Relaxed point defects in Y3Sb5O12 (I-43m)

Each is one defect in a periodic cell, named by the atoms that it adds and removes. Nearby atoms may have rearranged, and its site needn't be the most stable one. Unless it was free, the lattice is the bulk crystal's, which may come from another functional.

N in place of one O atom (NO47Sb20Y12, charge +1), loosely relaxed in r2SCAN:
80
Lattice="0 0 -10.787 0 10.787 0 10.787 0 0" pbc="T T T"
Y 2.698 5.387 -10.785
Y 8.113 5.394 -10.783
Y 5.408 8.097 -10.778
O 6.536 1.082 -9.697
O 9.722 4.261 -9.699
O 1.094 6.533 -9.698
O 4.275 9.707 -9.7
O 4.303 4.289 -9.601
O 6.528 6.512 -9.577
O 3.735 1.535 -9.367
O 1.549 3.735 -9.371
O 9.277 7.083 -9.353
O 7.094 9.265 -9.349
O 6.9 3.904 -9.031
O 3.918 6.887 -9.03
Sb 5.404 5.386 -8.395
Sb 8.162 2.616 -8.152
Sb 2.631 8.152 -8.153
Y 5.407 0.001 -8.094
Sb 2.727 2.721 -8.138
Y 0.013 5.399 -8.096
Sb 8.02 8.005 -8.131
Sb 0.014 0.002 -7.516
O 9.382 9.365 -7.454
N 1.417 1.422 -7.374
O 6.875 1.753 -6.87
O 9.054 3.896 -6.878
O 1.76 6.871 -6.868
O 3.913 9.036 -6.877
O 4.311 1.106 -6.483
O 1.115 4.308 -6.483
O 9.675 6.49 -6.482
O 6.505 9.662 -6.485
O 9.634 1.061 -6.408
O 1.079 9.625 -6.411
Sb 5.352 2.368 -5.398
Y 10.763 2.73 -5.381
Sb 2.38 5.342 -5.398
Sb 8.432 5.404 -5.403
Sb 5.423 8.414 -5.409
Y 2.744 10.745 -5.37
Y 8.012 0.025 -5.304
Y 0.044 7.999 -5.31
O 1.062 1.05 -4.351
O 6.44 1.162 -4.279
O 9.653 4.319 -4.305
O 1.177 6.43 -4.276
O 4.34 9.632 -4.306
O 9.713 9.694 -4.345
O 3.868 1.709 -3.911
O 1.729 3.857 -3.914
O 9.072 6.888 -3.891
O 6.911 9.052 -3.896
O 9.264 1.487 -3.632
O 1.515 9.253 -3.641
Sb 10.784 10.771 -3.084
Sb 7.999 2.786 -2.765
Sb 2.806 7.984 -2.767
Y 0.004 5.37 -2.692
Y 5.384 10.776 -2.691
Sb 2.613 2.6 -2.615
Sb 8.186 8.167 -2.608
Sb 5.405 5.388 -2.339
O 3.896 3.882 -1.742
O 6.913 6.893 -1.723
O 7.123 1.504 -1.484
O 9.293 3.651 -1.485
O 1.519 7.119 -1.483
O 3.67 9.28 -1.489
O 4.276 1.074 -1.103
O 1.089 4.266 -1.103
O 6.474 4.323 -1.084
O 4.34 6.46 -1.086
O 9.724 6.511 -1.1
O 6.519 9.708 -1.098
Sb 7.753 0.015 -0.027
Y 5.394 2.683 0.001
Sb -0.001 3.037 -0.021
Sb 0.027 7.748 -0.03
Sb 3.049 10.767 -0.025

N in place of one O atom (NO47Sb20Y12, charge +3), loosely relaxed in r2SCAN:
80
Lattice="0 0 -10.787 0 10.787 0 10.787 0 0" pbc="T T T"
Y 5.328 2.665 -10.752
Y 2.666 5.325 -10.751
Y 8.102 5.411 -10.76
Y 5.413 8.101 -10.76
O 6.487 1.09 -9.701
O 9.703 4.236 -9.705
O 1.09 6.481 -9.7
O 4.242 9.703 -9.707
O 3.656 1.498 -9.354
O 1.502 3.648 -9.355
O 6.564 6.564 -9.433
O 9.272 7.05 -9.392
O 7.057 9.273 -9.391
O 4.087 4.084 -9.06
O 6.838 3.972 -8.963
O 3.97 6.837 -8.966
Sb 5.428 5.428 -8.211
Sb 8.035 8.031 -8.212
Y 5.32 0.075 -8.122
Sb 2.703 2.698 -8.145
Sb 8.127 2.652 -8.14
Y 0.079 5.314 -8.12
Sb 2.654 8.128 -8.139
O 9.448 9.443 -7.739
Sb 0.026 0.026 -7.505
N 1.426 1.426 -7.244
O 9.197 3.88 -6.919
O 3.88 9.199 -6.919
O 6.804 1.873 -6.817
O 1.876 6.802 -6.82
O 4.048 1.72 -6.718
O 1.722 4.044 -6.716
O 9.804 6.441 -6.502
O 6.444 9.8 -6.503
O 9.613 1.081 -6.446
O 1.08 9.614 -6.443
Y 2.712 0.055 -5.413
Y 0.052 2.716 -5.418
Sb 8.505 5.408 -5.435
Sb 5.406 8.507 -5.433
Y 7.975 0.095 -5.293
Sb 5.357 2.565 -5.348
Sb 2.566 5.356 -5.348
Y 0.097 7.974 -5.292
O 9.733 4.312 -4.359
O 4.312 9.74 -4.359
O 9.697 9.696 -4.428
O 1.028 1.033 -4.343
O 6.377 1.235 -4.298
O 1.239 6.379 -4.297
O 3.856 1.773 -3.974
O 1.768 3.858 -3.971
O 9.078 6.878 -3.927
O 6.878 9.08 -3.925
O 9.209 1.478 -3.644
O 1.481 9.215 -3.645
Sb 10.731 10.734 -3.106
Sb 7.964 2.79 -2.772
Sb 2.788 7.967 -2.769
Y 5.364 0.018 -2.698
Y 0.017 5.363 -2.7
Sb 2.592 2.593 -2.617
Sb 8.152 8.152 -2.645
Sb 5.384 5.385 -2.269
O 6.888 6.887 -1.715
O 3.851 3.851 -1.639
O 7.054 1.533 -1.49
O 9.263 3.647 -1.492
O 1.533 7.051 -1.491
O 3.654 9.263 -1.493
O 4.22 1.069 -1.1
O 1.069 4.216 -1.1
O 9.715 6.497 -1.123
O 6.499 9.716 -1.121
O 6.403 4.338 -0.963
O 4.337 6.404 -0.965
Sb 10.704 2.993 -0.071
Sb 2.997 10.704 -0.071
Sb 7.721 0.03 -0.04
Sb 0.03 7.714 -0.04

N in place of one O atom (NO47Sb20Y12, charge +2, atomic moments summing to 0.7 μB), loosely relaxed in r2SCAN:
80
Lattice="0 0 -10.787 0 10.787 0 10.787 0 0" pbc="T T T"
Y 5.345 2.651 -10.751
Y 2.664 5.331 -10.752
Y 8.087 5.403 -10.757
Y 5.417 8.073 -10.759
O 6.495 1.067 -9.706
O 9.712 4.245 -9.718
O 1.079 6.478 -9.705
O 4.263 9.698 -9.721
O 6.47 6.458 -9.572
O 3.667 1.492 -9.362
O 1.511 3.647 -9.358
O 9.27 7.09 -9.326
O 7.101 9.26 -9.324
O 4.088 4.075 -9.072
O 6.851 3.93 -8.967
O 3.939 6.838 -8.968
Sb 8.16 2.63 -8.151
Sb 5.431 5.42 -8.244
Sb 2.638 8.151 -8.156
Y 5.334 0.054 -8.116
Sb 2.709 2.686 -8.146
Y 0.072 5.316 -8.114
Sb 8.021 8.01 -8.067
Sb 0.011 0 -7.646
O 9.33 9.321 -7.279
N 1.47 1.457 -7.189
O 9.213 3.866 -6.936
O 3.88 9.194 -6.936
O 6.866 1.825 -6.833
O 1.845 6.851 -6.836
O 4.122 1.674 -6.712
O 1.694 4.105 -6.713
O 9.668 1.079 -6.479
O 9.796 6.418 -6.491
O 1.088 9.658 -6.478
O 6.434 9.779 -6.492
Y 2.705 0.068 -5.451
Y 8.052 0.041 -5.359
Sb 5.419 2.524 -5.365
Y 0.08 2.692 -5.45
Sb 2.539 5.404 -5.365
Sb 8.509 5.375 -5.429
Y 0.055 8.04 -5.359
Sb 5.387 8.502 -5.426
O 9.757 4.293 -4.366
O 4.304 9.748 -4.365
O 1.061 1.048 -4.31
O 6.424 1.175 -4.331
O 1.191 6.411 -4.331
O 9.695 9.682 -4.329
O 3.901 1.787 -3.964
O 1.801 3.889 -3.963
O 9.061 6.857 -3.922
O 6.87 9.046 -3.92
O 9.244 1.465 -3.647
O 1.474 9.232 -3.648
Sb 10.763 10.751 -3.068
Sb 7.983 2.761 -2.79
Sb 2.767 7.975 -2.783
Y 5.4 0 -2.716
Y 0.014 5.384 -2.714
Sb 2.617 2.604 -2.634
Sb 8.155 8.141 -2.642
Sb 5.382 5.369 -2.272
O 6.881 6.867 -1.722
O 3.863 3.849 -1.617
O 7.091 1.504 -1.495
O 9.269 3.644 -1.51
O 1.516 7.073 -1.494
O 3.665 9.256 -1.512
O 4.26 1.054 -1.108
O 1.068 4.24 -1.107
O 9.703 6.496 -1.103
O 6.51 9.69 -1.103
O 6.419 4.307 -0.991
O 4.317 6.408 -0.994
Sb 10.712 3.006 -0.087
Sb 3.021 10.699 -0.089
Sb 0.004 7.719 -0.015
Sb 7.732 10.778 -0.018
